Relaxed point defects in Zr2Ga3 (Fdd2)

Each is one defect in a periodic cell, named by the atoms that it adds and removes. Nearby atoms may have rearranged, and its site needn't be the most stable one. Unless it was free, the lattice is the bulk crystal's, which may come from another functional.

One interstitial N atom (Ga12NZr8), relaxed in r2SCAN with the lattice free:
21
Lattice="0.0165 -0.005 -5.6273 -4.726 6.8457 -5.6069 4.8421 6.9022 -5.6351" pbc="T T T"
Ga -0.621 12.058 -13.941
Ga -1.483 8.841 -12.783
Ga 2.492 10.313 -11.902
N -2.57 7.918 -11.5
Ga 0.763 8.484 -11.173
Zr -0.544 11.046 -11.177
Ga 4.578 6.795 -10.363
Zr 1.708 6.127 -9.843
Ga 3.092 8.759 -9.788
Zr -1.64 7.527 -9.73
Zr -0.648 4.172 -8.418
Zr 0.775 9.574 -8.421
Ga 0.221 6.84 -7.606
Ga 1.797 4.929 -6.966
Zr 3.125 7.589 -7.044
Zr -3.065 6.209 -6.929
Zr 0.679 2.566 -5.657
Ga -0.595 5.208 -5.59
Ga -3.056 5.005 -4.106
Ga 2.301 3.459 -3.542
Ga 0.597 1.57 -2.877
